Relaxed structures: amorphous Si51Al49 oxynitride with 33% N

A learned potential made each cell by melting and quenching, and DFT then relaxed it at 0 K.

A cell of the glass, with its volume free (Al20N20O40Si20), relaxed in r2SCAN+rVV10:
100
Lattice="10.3916 0 0 0 10.3916 0 0 0 10.3916" pbc="T T T"
Al 3.803 2.963 0.056
Si 4.751 10.323 0.117
Al 9.415 7.691 0.175
N 6.436 9.996 0.161
O 4.478 1.46 0.361
O 6.346 5.261 0.442
O 2.145 3.041 0.633
O 9.722 6.035 0.688
O 1.574 7.947 0.899
Si 7.172 8.723 0.933
Si 2.499 6.545 0.954
Si 2.05 9.535 1.167
Al 8.815 2.946 1.26
O 8.833 8.992 1.34
N 3.801 9.447 1.259
O 4.297 3.926 1.469
O 9.631 1.47 1.641
Si 5.929 4.381 1.674
O 3.908 6.874 1.698
N 7.069 3.12 1.799
N 1.657 5.472 1.943
O 6.188 8.17 2.058
Si 10.381 5.624 2.214
Al 9.802 10.287 2.244
Al 2.54 3.87 2.278
O 9.836 4.074 2.277
Si 4.56 8.245 2.263
N 1.239 10.111 2.559
O 1.512 2.553 3.004
O 5.784 5.251 3.059
O 7.018 0.748 3.198
Si 7.053 2.432 3.375
N 9.802 6.577 3.534
Si 1.796 0.99 3.601
O 3.363 0.99 3.845
Al 10.322 3.053 3.8
O 4.345 8.432 3.836
O 9.145 9.765 3.83
O 3.352 4.335 4.084
N 5.582 2.829 4.172
N 8.549 2.772 4.17
Si 5.068 4.429 4.259
Si 7.646 10.281 4.399
Al 9.732 8.209 4.575
O 0.688 1.235 4.829
N 0.841 4.422 4.828
O 6.883 8.939 4.802
Si 0.069 5.893 5.006
Al 4.308 1.769 5.129
Si 4.2 9.058 5.319
O 0.797 7.358 5.426
Si 2.363 4.141 5.503
O 2.639 9.298 5.548
O 5.109 5.232 5.611
O 4.949 0.123 5.696
O 7.622 0.848 5.776
Al 8.409 2.56 5.931
N 2.737 2.534 6.08
O 9.376 5.657 6.187
O 9.084 8.568 6.154
Al 7.397 8.407 6.378
Al 0.946 1.484 6.644
N 4.819 8.058 6.577
Al 1.545 8.504 6.621
O 5.257 2.286 6.698
O 7.458 3.949 6.694
O 7.104 6.706 6.74
Al 6.198 0.832 6.864
Al 5.296 6.295 6.914
N 9.763 2.356 7.097
Si 8.08 5.415 7.05
N 2.686 4.808 7.154
N 1.09 10.094 7.52
Si 2.951 3.16 7.712
O 6.65 9.58 7.73
O 2.239 7.456 7.802
Al 5.987 3.384 7.875
Si 5.051 8.746 8.106
O 5.801 5.147 8.199
Si 2.089 5.966 8.348
N 7.17 1.936 8.417
N 1.902 2.088 8.513
Al 2.505 0.311 8.644
Si 8.971 2.076 8.557
O 0.605 5.469 8.637
O 8.29 5.534 8.696
O 4.25 3.272 8.767
N 4.198 10.004 8.842
O 5.446 7.485 8.996
Si 0.146 9.856 8.957
N 9.186 0.446 9.135
Al 7.393 0.255 9.182
O 10.158 8.317 9.186
Al 6.598 6.209 9.464
Al 9.729 4.914 9.571
O 2.834 5.955 9.841
N 9.594 3.1 9.902
N 1.383 0.061 10.194
Al 0.941 2.074 10.188
O 7.652 7.538 10.269

A cell of the glass, with its volume free (Al19N19O40Si20), relaxed in r2SCAN+rVV10:
98
Lattice="10.3173 0 0 0 10.3173 0 0 0 10.3173" pbc="T T T"
N 3.744 2.552 0.03
Al 7.689 1.427 0.086
Si 7.057 8.821 0.224
N 9.356 2.055 0.29
N 8.256 7.646 0.289
N 2.743 5.234 0.504
Si 4.053 6.347 0.54
Al 5.421 3.688 0.617
Si 1.454 8.028 0.573
Al 8.629 3.752 0.748
Si 1.062 5.018 0.699
N 0.394 6.628 0.829
O 7.515 10.214 0.851
O 7.007 2.888 0.958
N 3.155 7.827 0.99
Si 4.109 9.264 1.094
O 5.717 8.726 1.342
N 5.345 5.485 1.412
O 0.83 9.209 1.466
Si 9.155 7.027 1.587
Al 3.462 1.827 1.789
N 0.019 4.076 1.775
O 1.707 1.687 1.907
N 8.241 5.513 2.057
O 4.534 3.01 2.448
N 3.5 10.264 2.401
Al 1.292 0.087 2.569
Si 6.515 5.853 2.618
Al 0.517 2.618 2.782
O 9.376 7.867 3.016
Al 6.604 9.095 3.035
Si 9.441 4.767 3.057
O 10.091 1.11 3.389
N 6.584 7.346 3.382
O 0.174 5.754 3.748
O 7.746 10.26 3.655
O 1.568 3.389 3.91
Al 5.021 3.682 3.949
O 8.926 3.547 3.972
O 5.339 9.652 4.119
Si 3.641 9.944 4.134
N 6.394 4.863 4.159
O 1.754 9.838 4.223
Si 9.757 7.04 4.414
Si 8.91 0.629 4.463
O 6.137 2.337 4.604
Al 6.818 6.534 5.005
Al 7.58 3.431 5.149
N 3.769 1.015 5.158
O 8.529 6.467 5.245
O 3.624 4.09 5.289
O 3.609 8.609 5.262
Si 1.896 3.702 5.411
O 9.689 9.854 5.368
N 0.62 7.597 5.516
Si 0.842 9.255 5.51
Si 5.296 1.486 5.729
O 8.42 1.665 5.713
Al 5.341 8.983 5.819
O 1.104 4.915 6.113
O 6.223 7.581 6.289
O 1.654 2.431 6.355
O 6.004 0.224 6.53
Al 2.644 1.076 6.609
O 5.181 2.722 6.798
Si 4.321 4.086 6.838
Si 0.927 6.412 6.8
O 7.655 4 6.897
N 1.697 9.765 6.938
O 5.393 5.277 6.989
Al 2.991 8.37 6.951
O 2.393 6.84 7.329
Al 8.568 1.305 7.56
O 4.554 8.79 7.586
O 3.844 1.034 7.927
O 3.169 4.108 7.884
N 10.048 6.172 7.936
O 9.754 2.597 8.046
Si 6.667 4.741 7.989
Al 5.702 7.388 8.14
O 9.6 10.273 8.152
Al 9.949 4.388 8.31
O 7.152 6.292 8.329
Al 5.48 10.313 8.423
Si 0.823 9.957 8.498
O 7.11 1.157 8.69
O 6.506 8.853 9.007
Al 8.72 6.528 9.142
N 1.532 1.055 9.238
O 5.931 4.013 9.2
O 1.225 8.616 9.334
O 4.677 6.714 9.401
Si 3.29 1.155 9.474
Si 0.28 2.249 9.537
Al 2.814 3.951 9.54
N 0.957 3.865 9.615
O 8.698 4.754 9.602
N 4.278 10.227 10.044

A cell of the glass, with its volume free (Al20N20O40Si20), relaxed in r2SCAN+rVV10:
100
Lattice="10.5778 0 0 0 10.5778 0 0 0 10.5778" pbc="T T T"
O 2.671 3.146 0.092
Si 5.717 6.4 0.199
O 6.09 9.752 0.236
O 7.746 3.502 0.598
O 2.036 0.954 0.847
Si 8.889 2.247 0.814
Al 8.7 5.145 0.875
N 0.022 9.608 1.019
N 4.811 1.663 1.316
N 10.432 2.825 1.261
Si 3.2 2.197 1.431
Al 9.645 7.999 1.485
O 8.14 8.918 1.576
O 9.882 6.288 1.746
N 5.63 7.108 1.685
Al 6.418 8.791 1.7
Si 1.332 10.347 1.788
N 8.058 1.347 2.052
O 2.535 9.346 2.238
Al 6.193 1.824 2.536
Al 9.08 10.348 2.58
Al 0.649 2.399 2.842
O 4.058 5.022 2.763
N 2.466 2.679 2.859
O 8.303 5.042 2.86
O 0.519 0.571 2.963
Si 4.924 6.341 3.012
O 9.758 8.731 3.223
O 5.951 9.529 3.158
Al 10.118 5.225 3.28
O 1.356 5.472 3.376
Al 2.738 4.275 3.651
O 3.955 7.431 3.707
Si 2.946 8.664 3.651
N 6.746 3.197 3.864
Al 8.499 2.25 3.997
N 10.115 3.329 4.02
O 5.378 1.15 4.118
Si 7.224 4.833 4.084
O 6.102 5.983 4.077
O 8.89 0.482 4.258
N 1.594 8.094 4.464
Si 10.474 8.211 4.513
Si 5.271 10.122 4.463
O 3.666 9.802 4.575
N 10.028 6.59 4.913
Al 5.486 2.606 5.125
Al 1.331 6.125 5.066
O 4.237 3.826 5.335
N 1.768 4.345 5.572
Al 0.268 3.233 5.719
N 7.931 5.102 5.711
O 8.389 2.399 5.808
O 10.466 9.268 5.791
O 5.971 9.648 5.818
Al 9.578 0.324 5.869
O 7.91 7.931 6.069
Si 8.789 6.571 6.159
Al 1.625 8.788 6.228
O 0.468 1.446 6.251
Si 3.084 3.848 6.522
O 1.798 6.962 6.603
O 5.808 1.98 6.683
Si 8.271 3.742 6.666
Si 7.263 9.305 6.763
O 2.892 2.252 6.884
N 8.283 0.005 7.022
O 9.887 3.785 7.206
N 2.192 10.111 7.292
Si 1.75 1.178 7.357
O 9.502 6.547 7.641
N 3.277 4.849 7.938
Si 2.515 6.404 7.997
Si 6.31 2.211 8.156
N 7.5 3.531 8.213
O 3.339 7.804 8.22
O 6.706 8.882 8.235
Si 2.955 9.369 8.644
Al 8.612 0.428 8.754
O 1.333 1.71 8.801
Al 9.306 3.466 8.931
O 9.945 9.895 8.889
O 1.263 6.305 9.004
O 6.862 0.947 9.115
Si 10.214 6.283 9.118
N 4.329 10.147 9.175
N 5.205 2.729 9.32
Si 5.601 9.039 9.391
Al 3.799 3.909 9.504
O 5.316 7.478 9.685
N 9.383 1.824 9.762
O 1.785 9.096 9.754
Al 6.538 4.056 9.93
N 9.677 4.926 9.875
Si 0.195 9.144 9.978
O 9.998 7.645 10.105
Al 5.263 0.91 10.223
Al 0.9 2.181 10.417
O 4.946 4.999 10.397
O 7.219 5.77 10.513

A cell of the glass, with its volume free (Al19N19O40Si20), relaxed in r2SCAN+rVV10:
98
Lattice="10.2368 0 0 0 10.2368 0 0 0 10.2368" pbc="T T T"
Si 3.713 2.831 0.041
O 4.821 1.575 0.108
O 5.623 4.128 0.37
N 9.821 7.165 0.414
Al 3.622 5.798 0.645
Al 0.756 2.117 0.664
N 1.115 0.111 0.86
Si 0.407 5.716 1.029
Al 9.843 9.179 1.024
O 5.777 9.536 1.227
N 6.974 6.869 1.337
O 8.076 3.785 1.395
O 1.984 6.065 1.422
O 3.733 3.096 1.731
Si 6.474 3.662 1.769
O 2.793 8.469 2.039
O 8.365 9.623 1.956
O 4.389 6.468 2.066
Al 6.913 8.562 2.124
N 6.211 2.045 2.152
Si 2.169 9.924 2.183
O 3.479 0.647 2.42
O 0.547 2.562 2.36
Si 4.537 1.855 2.521
O 10.147 5.185 2.542
Si 5.97 6.318 2.574
Al 9.217 3.432 2.697
Al 7.47 0.843 2.76
Al 2.756 6.958 2.906
N 5.988 4.679 3.13
O 8.784 1.782 3.418
N 0.97 9.986 3.367
N 6.45 7.561 3.732
Al 0.277 1.376 3.792
N 6.348 0.033 3.899
O 3.247 5.532 3.999
O 4.545 2.335 4.135
O 1.399 7.401 4.053
Al 4.504 4.164 4.247
Si 10.091 5.512 4.215
O 8.912 4.231 4.321
O 9.187 6.799 4.384
Si 0.936 8.881 4.628
Si 5.932 8.968 4.854
Al 7.642 7.011 5.023
O 4.415 8.23 4.959
Al 5.738 1.309 5.145
O 9.675 9.249 5.225
N 0.947 4.885 5.316
N 0.853 1.782 5.456
Si 2.571 5.351 5.531
Al 7.939 3.95 5.767
N 2.074 9.369 5.868
N 6.834 2.501 5.997
N 3.742 4.16 5.959
Si 3.306 8.245 6.127
N 7.216 8.449 6.102
O 5.451 10.134 6.202
O 7.543 5.678 6.262
Al 0.527 3.353 6.35
O 2.75 6.747 6.351
Si 1.75 0.76 6.473
Si 8.782 9.111 6.571
O 3.225 1.495 6.758
Si 7.877 2.028 7.25
Si 3.293 3.081 7.184
N 9.081 3.335 7.183
N 8.543 0.439 7.388
O 9.552 7.986 7.456
Al 6.072 9.03 7.532
O 4.221 8.399 7.567
N 1.764 3.596 7.721
Si 7.103 5.929 7.868
N 1.053 0.573 8.027
O 5.8 5.051 7.953
O 4.294 2.986 8.537
Si 9.737 0.522 8.644
O 7.003 7.406 8.56
O 1.231 6.118 8.666
O 7.312 2.632 8.77
Al 5.882 3.64 8.92
Al 0.322 7.636 8.859
O 6.195 10.037 8.906
Si 1.547 4.599 9.025
O 8.176 5.312 9.022
Si 3.456 8.178 9.035
O 1.883 8.516 8.994
Al 8.974 3.597 9.172
Al 2.068 0.17 9.504
O 9.476 9.421 9.547
O 9.611 1.865 9.681
O 4.069 6.9 9.659
O 3.761 9.667 9.737
O 2.332 1.975 10.027
O 2.996 4.418 9.963
Al 7.981 6.788 10.143
Si 5.279 0.051 10.172
N 0.315 4.235 10.232

A cell of the glass, with its volume free (Al18N20O39Si21), relaxed in r2SCAN+rVV10:
98
Lattice="10.6149 0 0 0 10.6149 0 0 0 10.6149" pbc="T T T"
Al 5.657 5.656 0.235
Al 0.642 9.683 0.286
Si 3.605 0.545 0.365
O 4.5 4.286 0.535
O 1.67 3.321 0.6
Al 2.698 4.726 0.608
Si 8.409 9.657 0.905
Al 5.546 8.874 0.99
O 2.378 10.16 0.997
Si 7.761 4.217 1.07
O 7.944 0.527 1.294
N 4.986 7.115 1.411
N 7.313 8.553 1.44
O 9.301 4.118 1.488
O 4.259 1.394 1.619
N 6.806 2.938 1.572
O 7.001 5.57 1.634
Al 5.002 3.027 1.663
O 9.968 9.385 1.677
O 2.803 5.492 2.148
Si 7.501 1.659 2.363
Al 6.782 7.123 2.39
O 4.712 9.644 2.416
Si 3.684 6.766 2.567
Al 2.936 9.61 2.575
Al 10.081 3.352 2.848
N 2.534 7.954 2.991
N 8.868 2.024 3.338
O 4.581 3.168 3.332
Si 9.888 8.918 3.273
Al 4.798 0.544 3.361
O 6.454 1.022 3.43
O 9.63 7.327 3.446
O 0.988 2.75 3.459
O 2.947 0.269 3.831
O 8.683 9.834 3.897
O 10.56 4.86 4.008
O 4.442 6.562 4.018
O 0.647 9.272 4.026
O 6.945 7.045 4.149
Si 8.839 0.799 4.445
Si 1.797 8.155 4.489
Si 1.168 3.722 4.733
Si 4.306 3.782 4.749
Si 10.166 6.332 4.692
O 2.747 4.149 4.931
Si 5.651 6.467 5.107
O 1.06 6.861 5.112
O 4.829 0.092 5.226
Si 3.144 0.022 5.513
O 10.09 0.556 5.486
N 5.399 4.847 5.551
N 2.724 8.93 5.725
O 7.751 0.865 5.792
O 4.962 2.571 5.865
Al 7.804 7.763 5.877
N 9.119 6.488 5.972
Al 5.96 1.067 6.175
N 0.451 3.377 6.17
N 6.127 7.349 6.444
N 2.506 1.095 6.632
Si 9.057 0.067 6.759
Al 0.72 1.692 6.931
Si 5.415 3.834 6.946
N 8.427 9.172 7.044
O 3.475 6.569 7.241
Si 2.976 8.158 7.217
O 6.789 3.391 7.574
Al 9.351 6.132 7.742
O 5.623 0.803 7.832
Al 0.354 4.136 7.825
N 9.927 0.871 7.884
N 4.03 3.927 7.946
O 4.226 8.848 8.02
Al 3.058 2.261 8.053
Al 5.601 7.561 8.123
O 9.231 4.406 8.16
O 1.698 8.179 8.179
O 0.456 5.963 8.283
Si 3.69 5.495 8.512
N 1.275 2.783 8.554
Si 8.169 8.742 8.742
Al 5.34 10.048 8.784
Al 7.925 3.496 8.867
O 8.655 7.204 8.867
O 5.17 6.122 9.124
N 6.529 8.737 9.144
Si 1.344 6.998 9.28
Si 9.54 0.871 9.528
N 3.064 1.449 9.744
O 8.495 2.101 9.714
N 2.562 5.858 9.733
N 8.969 9.821 9.888
Si 1.481 2.131 10.114
O 7.246 4.568 10.138
N 0.347 0.871 10.481
O 0.794 7.965 10.459
O 4.784 10.115 10.489

A cell of the glass, with its volume free (Al20N20O40Si20), relaxed in r2SCAN+rVV10:
100
Lattice="10.5956 0 0 0 10.5956 0 0 0 10.5956" pbc="T T T"
N 2.425 2.422 0.111
O 5.353 8.405 0.071
Al 4.596 10.318 0.203
Si 4.157 2.738 0.281
Si 0.878 1.72 0.589
Al 1.718 6.412 0.842
Si 6.433 7.294 0.804
Al 8.657 3.535 1.017
N 7.942 8.037 1.038
O 3.245 7.556 1.075
N 10.388 2.882 1.247
O 8.767 5.225 1.492
Al 6.047 1.972 1.827
O 1.261 0.632 1.868
N 4.616 3.089 1.885
O 2.993 5.376 1.896
O 0.388 6.725 1.892
N 4.259 10.355 2.001
O 7.721 2.598 2.149
Si 3.991 6.649 2.212
N 5.646 6.751 2.227
Si 9.781 5.88 2.548
Al 8.456 8.629 2.673
Al 2.773 0.267 2.86
O 6.627 0.707 2.927
Si 0.251 3.186 2.899
Al 3.347 3.898 2.887
O 1.833 3.159 3.008
O 9.254 10.167 2.95
Al 5.589 9.966 3.18
Al 8.285 1.296 3.331
Al 0.282 0.069 3.515
O 10.296 4.639 3.471
O 6.939 8.746 3.471
O 9.022 7.069 3.583
O 3.63 7.08 3.735
O 1.798 9.543 3.732
N 10.187 1.885 3.786
Al 5.769 7.512 3.981
O 2.796 1.142 4.473
O 3.753 4.468 4.535
N 4.854 9.084 4.628
Al 3.029 8.66 4.751
N 8.091 1.61 5.208
O 5.68 6.324 5.31
O 10.478 0.08 5.391
Si 9.747 1.646 5.44
Al 3.846 6.081 5.392
O 0.174 7.013 5.353
Si 9.135 7.007 5.357
O 5.621 0.897 5.671
O 6.118 3.496 5.776
O 8.328 5.684 5.77
Al 4.329 3.604 5.954
N 2.772 7.367 6.016
Si 2.907 1.002 6.084
Si 5.175 9.957 6.062
Si 6.777 1.953 6.169
N 8.738 8.387 6.242
Al 6.74 5.203 6.27
Si 1.258 7.162 6.562
N 3.559 10.088 6.552
O 3.52 2.344 6.699
O 10.255 2.458 6.713
Al 10.125 9.579 6.716
O 4.011 5.042 6.984
O 6.286 9.392 7.107
O 1.692 0.787 7.287
Si 7.84 9.105 7.531
N 0.953 8.723 7.611
O 6.847 1.996 7.771
N 0.803 6.197 7.836
N 8.981 10.374 7.904
Al 0.633 1.953 8.049
Al 2.483 9.853 8.018
N 6.321 5.105 8.085
O 1.233 3.556 8.487
Si 4.658 5.269 8.523
Al 0.075 4.946 8.842
Si 0.679 7.541 8.859
O 7.753 8.259 8.938
O 8.97 4.875 8.977
O 4.135 6.712 9.1
Si 7.404 4.979 9.38
Si 9.361 0.289 9.508
Al 6.83 1.939 9.487
N 3.441 9.6 9.543
N 3.967 4.062 9.604
N 0.193 1.209 9.659
Si 2.275 3.82 9.752
O 9.968 7.191 9.767
O 1.859 7.563 9.965
Si 3.685 7.995 10.042
O 8.066 0.966 10.183
O 7.362 3.53 10.242
Si 8.791 8.242 10.212
O 1.295 5.041 10.326
O 6.732 6.041 10.413
O 9.703 9.561 10.403
N 5.359 1.484 10.541
